Relaxed point defects in Y2GaS (Cmcm)

Each is one defect in a periodic cell, named by the atoms that it adds and removes. Nearby atoms may have rearranged, and its site needn't be the most stable one. Unless it was free, the lattice is the bulk crystal's, which may come from another functional.

One Ga vacancy (Ga17S18Y36), relaxed in r2SCAN:
71
Lattice="0 0 11.9534 6.1904 -10.9378 0 24.7617 -21.8755 0" pbc="T T T"
S 26.826 -28.592 0.996
Y 26.862 -25.858 0.996
Ga 22.629 -22.739 0.996
Y 20.592 -20.355 0.996
S 16.507 -17.654 0.996
Y 12.381 -15.085 0.996
Y 16.471 -14.92 0.996
Ga 8.324 -11.801 0.996
Y 6.19 -9.488 0.996
Y 10.361 -9.417 0.996
S 6.19 -6.798 0.996
Y 20.515 -23.365 2.937
Y 10.437 -12.427 2.937
S 24.762 -26.075 2.979
Y 24.762 -23.367 2.967
Ga 22.68 -21.032 2.981
Ga 18.571 -20.917 3.038
Y 14.45 -17.886 2.994
Y 18.571 -17.87 3.009
S 14.443 -15.156 2.99
Ga 8.272 -10.094 2.981
Y 4.121 -6.948 2.994
S 4.128 -4.218 2.99
Ga 22.67 -22.752 4.947
Ga 8.282 -11.814 4.947
S 26.831 -28.595 4.994
Y 26.842 -25.859 4.964
Y 20.652 -20.375 4.994
S 16.502 -17.657 4.994
Y 12.381 -14.934 4.96
Y 16.491 -14.922 4.964
Ga 12.381 -11.786 4.995
Y 6.19 -9.459 4.972
Y 10.301 -9.437 4.994
S 6.19 -6.738 4.979
S 24.762 -26.08 6.973
Y 20.641 -23.377 6.973
Y 24.762 -23.367 6.973
Ga 18.571 -21.029 6.973
Ga 22.701 -21.046 6.973
Y 14.432 -17.885 6.973
Y 18.571 -17.872 6.973
S 14.438 -15.153 6.973
Y 10.311 -12.44 6.973
Ga 8.252 -10.109 6.973
Y 4.139 -6.947 6.973
S 4.133 -4.215 6.973
S 26.831 -28.595 8.952
Y 26.842 -25.859 8.981
Ga 22.67 -22.752 8.999
Y 20.652 -20.375 8.952
S 16.502 -17.657 8.952
Y 12.381 -14.934 8.986
Y 16.491 -14.922 8.981
Ga 8.282 -11.814 8.999
Ga 12.381 -11.786 8.951
Y 6.19 -9.459 8.973
Y 10.301 -9.437 8.952
S 6.19 -6.738 8.967
Ga 18.571 -20.917 10.908
Y 18.571 -17.87 10.936
S 24.762 -26.075 10.967
Y 20.515 -23.365 11.008
Y 24.762 -23.367 10.979
Ga 22.68 -21.032 10.965
Y 14.45 -17.886 10.951
S 14.443 -15.156 10.956
Y 10.437 -12.427 11.008
Ga 8.272 -10.094 10.965
Y 4.121 -6.948 10.951
S 4.128 -4.218 10.956
